Relaxed structures from a DFT study of the reaction N-SiH3* + NH3 + NH3 → N-SiH2(NH2)* + H2 + NH3 (co-reactant's ligand exchange; following N-H* + SiH3(NiPr2) → N-SiH3* + HNiPr2; the grafted Si is bonded to one NH of the surface) on β-Si3N4(0001) with 6.0 NH2 and 6.0 NH per nm²

They can include metastable forms and reference structures, such as a clean host or a free molecule. Learned potentials proposed many of the starting structures, and made any amorphous part.

A slab (H48N70Si46), relaxed in r2SCAN+rVV10 with the first 60 atoms held:
164
Lattice="13.1581 0 0 -6.5791 11.3953 0 0 0 27.5" pbc="T T F"
H 10.907 0.976 6
H 6.859 1.361 6
H 1.971 1.461 6
H 4.328 4.775 6
H 0.28 5.159 6
H 8.55 5.26 6
H -2.251 8.573 6
H 6.859 8.958 6
H 1.971 9.058 6
H 4.546 1.866 6.36
H -0.657 2.727 6.36
H 9.268 3.005 6.359
H -2.033 5.664 6.36
H 5.922 6.525 6.36
H 2.69 6.803 6.359
H 4.546 9.463 6.36
H -0.657 10.323 6.36
H -3.89 10.602 6.359
N 8.772 0 7.197
Si 10.487 0.212 7.197
Si 7.731 1.378 7.197
Si 1.52 2.207 7.197
N -0.203 2.392 7.197
N 4.609 2.426 7.197
N 8.752 2.779 7.197
N 2.193 3.798 7.197
Si 3.908 4.011 7.197
Si 1.152 5.177 7.197
Si 8.099 6.006 7.197
N -1.97 6.225 7.197
N 6.376 6.19 7.197
N 2.173 6.577 7.197
N -4.386 7.597 7.197
Si -2.672 7.809 7.197
Si 7.731 8.975 7.197
Si 1.52 9.804 7.197
N -0.203 9.989 7.197
N 4.609 10.023 7.197
N -4.406 10.375 7.197
N 4.386 0 8.649
N 10.985 1.02 8.649
N 1.97 1.372 8.649
N 6.782 1.406 8.649
Si 5.059 1.591 8.649
Si -1.152 2.42 8.649
Si 9.251 3.586 8.649
N -2.193 3.798 8.649
N 4.406 4.818 8.649
N 0.203 5.205 8.649
N 8.549 5.171 8.649
Si -1.52 5.39 8.649
Si 5.427 6.218 8.649
Si 2.672 7.384 8.649
N 4.386 7.597 8.649
N -2.173 8.617 8.649
N 1.97 8.969 8.649
N 6.782 9.003 8.649
Si 5.059 9.188 8.649
Si -1.152 10.017 8.649
Si -3.908 11.183 8.649
Si 10.492 0.201 10.102
Si 7.738 1.39 10.103
Si 1.505 2.208 10.102
N -0.219 2.392 10.095
N 4.618 2.414 10.095
N 8.76 2.792 10.094
N 2.192 3.799 10.132
Si 3.914 3.998 10.102
Si 1.158 5.189 10.102
Si 8.086 6.006 10.102
N -1.962 6.212 10.095
N 6.36 6.191 10.095
N 2.182 6.59 10.095
N -4.386 7.597 10.131
Si -2.665 7.797 10.102
Si 7.738 8.987 10.102
Si 1.505 9.803 10.104
N -0.22 9.987 10.094
N 4.616 10.01 10.095
N -4.399 10.389 10.095
N 2.193 11.393 10.132
N 4.384 0.003 11.646
N 10.988 1.003 11.555
N 1.952 1.377 11.556
N 6.798 1.418 11.556
Si 5.08 1.588 11.557
Si -1.164 2.408 11.557
Si 9.244 3.6 11.558
N 10.964 3.798 11.65
N 4.41 4.802 11.556
N 0.215 5.222 11.557
N 8.531 5.176 11.557
Si -1.506 5.385 11.556
Si 5.417 6.206 11.556
Si 2.669 7.4 11.555
N -2.17 8.601 11.556
N 1.946 8.969 11.563
N 6.796 9.016 11.557
Si 5.077 9.186 11.555
Si -1.167 10.008 11.553
Si -3.912 11.2 11.556
N 4.387 7.599 11.652
N -0.155 2.423 12.935
N 4.57 2.455 12.937
N 8.745 2.727 12.939
N 6.422 6.219 12.938
N -2.02 6.251 12.937
N 2.192 6.511 12.941
N -0.164 10.027 12.933
N 4.564 10.057 12.935
N -4.405 10.323 12.938
Si 10.473 0.236 13.022
Si 7.716 1.365 13.031
Si 1.539 2.208 13.02
Si 3.901 4.021 13.018
Si 1.144 5.155 13.018
Si 8.117 6.007 13.021
Si -2.683 7.825 13.018
Si 7.723 8.961 13.021
Si 1.527 9.816 13.021
N 8.772 -0.001 13.184
N 2.196 3.797 13.183
N -4.387 7.598 13.187
H 4.181 1.823 13.634
H 9.496 2.688 13.628
H -0.499 3.091 13.623
H -2.437 5.618 13.62
H 2.979 6.406 13.583
H 6.08 6.893 13.621
H 4.217 9.42 13.645
H -3.652 10.285 13.624
H -0.505 10.71 13.61
H 1.835 7.925 14.292
N 10.91 1.147 14.42
N 6.734 1.275 14.435
N 2.096 1.377 14.43
N 4.333 4.935 14.421
N 0.145 5.098 14.426
N 8.676 5.176 14.429
N -2.23 8.723 14.427
N 1.966 8.926 14.437
N 6.722 8.897 14.431
H -0.523 5.846 14.549
H -1.243 8.912 14.538
H 1.777 0.428 14.565
H 11.889 1.346 14.562
H 8.364 4.226 14.569
H 5.313 5.134 14.565
H 6.092 9.669 14.593
H 6.091 2.018 14.657
H 7.155 0.838 15.247
H 10.468 0.828 15.271
H 2.025 1.915 15.283
H 3.887 4.632 15.276
H 0.646 4.91 15.283
H 8.621 5.714 15.283
H -2.638 8.375 15.283
H 7.219 8.652 15.277
Si 2.337 9.401 16.025
H 3.63 10.131 16.169
H 0.21 10.239 16.694
N 1.179 10.525 16.652
H 2.453 8.135 16.807
H 1.42 11.023 17.497

A slab (H48N70Si46), relaxed in r2SCAN+rVV10 with the first 60 atoms held:
164
Lattice="13.1581 0 0 -6.5791 11.3953 0 0 0 27.5" pbc="T T F"
H 10.907 0.976 6
H 6.859 1.361 6
H 1.971 1.461 6
H 4.328 4.775 6
H 0.28 5.159 6
H 8.55 5.26 6
H -2.251 8.573 6
H 6.859 8.958 6
H 1.971 9.058 6
H 4.546 1.866 6.36
H -0.657 2.727 6.36
H 9.268 3.005 6.359
H -2.033 5.664 6.36
H 5.922 6.525 6.36
H 2.69 6.803 6.359
H 4.546 9.463 6.36
H -0.657 10.323 6.36
H -3.89 10.602 6.359
N 8.772 0 7.197
Si 10.487 0.212 7.197
Si 7.731 1.378 7.197
Si 1.52 2.207 7.197
N -0.203 2.392 7.197
N 4.609 2.426 7.197
N 8.752 2.779 7.197
N 2.193 3.798 7.197
Si 3.908 4.011 7.197
Si 1.152 5.177 7.197
Si 8.099 6.006 7.197
N -1.97 6.225 7.197
N 6.376 6.19 7.197
N 2.173 6.577 7.197
N -4.386 7.597 7.197
Si -2.672 7.809 7.197
Si 7.731 8.975 7.197
Si 1.52 9.804 7.197
N -0.203 9.989 7.197
N 4.609 10.023 7.197
N -4.406 10.375 7.197
N 4.386 0 8.649
N 10.985 1.02 8.649
N 1.97 1.372 8.649
N 6.782 1.406 8.649
Si 5.059 1.591 8.649
Si -1.152 2.42 8.649
Si 9.251 3.586 8.649
N -2.193 3.798 8.649
N 4.406 4.818 8.649
N 0.203 5.205 8.649
N 8.549 5.171 8.649
Si -1.52 5.39 8.649
Si 5.427 6.218 8.649
Si 2.672 7.384 8.649
N 4.386 7.597 8.649
N -2.173 8.617 8.649
N 1.97 8.969 8.649
N 6.782 9.003 8.649
Si 5.059 9.188 8.649
Si -1.152 10.017 8.649
Si -3.908 11.183 8.649
Si 10.492 0.202 10.103
Si 7.738 1.39 10.104
Si 1.506 2.208 10.102
N -0.219 2.393 10.094
N 4.619 2.414 10.096
N 8.759 2.792 10.095
N 2.193 3.799 10.132
Si 3.915 3.998 10.102
Si 1.159 5.189 10.102
Si 8.086 6.005 10.103
N -1.962 6.212 10.095
N 6.361 6.19 10.095
N 2.182 6.59 10.094
N -4.386 7.596 10.132
Si -2.665 7.798 10.102
Si 7.739 8.986 10.101
Si 1.505 9.803 10.103
N -0.219 9.988 10.094
N 4.616 10.01 10.095
N -4.4 10.389 10.095
N 2.193 11.394 10.132
N 4.385 0.003 11.646
N 10.988 1.005 11.556
N 1.951 1.377 11.556
N 6.798 1.419 11.56
Si 5.079 1.588 11.559
Si -1.164 2.41 11.555
Si 9.245 3.599 11.56
N -2.194 3.8 11.649
N 4.412 4.8 11.557
N 0.215 5.221 11.556
N 8.53 5.174 11.559
Si -1.506 5.386 11.556
Si 5.417 6.206 11.556
Si 2.669 7.4 11.553
N -2.17 8.602 11.556
N 1.948 8.969 11.56
N 6.794 9.013 11.555
Si 5.074 9.184 11.553
Si -1.165 10.008 11.554
Si -3.912 11.2 11.555
N 4.387 7.596 11.65
N -0.155 2.43 12.934
N 4.568 2.453 12.941
N 8.755 2.721 12.941
N 6.423 6.22 12.938
N -2.019 6.253 12.937
N 2.189 6.508 12.934
N -0.159 10.027 12.931
N 4.565 10.055 12.929
N -4.404 10.322 12.937
Si 10.48 0.234 13.025
Si 7.724 1.36 13.029
Si 1.538 2.208 13.02
Si 3.9 4.022 13.019
Si 1.143 5.154 13.017
Si 8.118 6.007 13.022
Si -2.682 7.827 13.02
Si 7.724 8.961 13.015
Si 1.532 9.812 13.022
N 2.196 3.796 13.185
N -4.388 7.599 13.187
N 2.197 11.391 13.191
H 4.162 1.82 13.629
H 9.507 2.675 13.63
H -0.496 3.104 13.618
H -2.431 5.621 13.622
H 2.97 6.42 13.587
H 6.075 6.885 13.627
H -3.646 10.277 13.618
H -0.504 10.694 13.621
H 4.233 9.432 13.658
H 1.753 7.921 14.285
N 10.927 1.133 14.429
N 6.727 1.284 14.434
N 2.096 1.376 14.428
N 4.336 4.936 14.424
N 0.145 5.1 14.425
N 8.678 5.177 14.429
N -2.241 8.729 14.427
N 1.964 8.909 14.429
N 6.725 8.921 14.439
H 11.912 1.354 14.502
H 1.787 0.423 14.558
H 6.073 2.034 14.601
H 8.379 4.222 14.567
H 5.319 5.12 14.567
H -0.521 5.849 14.551
H -1.26 8.927 14.566
H 6.126 9.727 14.571
H 10.613 0.664 15.271
H 7.205 1 15.277
H 2.024 1.908 15.283
H 3.891 4.627 15.277
H 0.641 4.902 15.283
H 8.632 5.71 15.285
H -2.674 8.405 15.281
H 7.27 8.749 15.275
H 4.596 8.921 16.04
Si 2.262 9.35 16.045
N 3.946 9.652 16.3
H 1.595 10.614 16.466
H 1.725 8.241 16.889
H 4.23 10.059 17.18
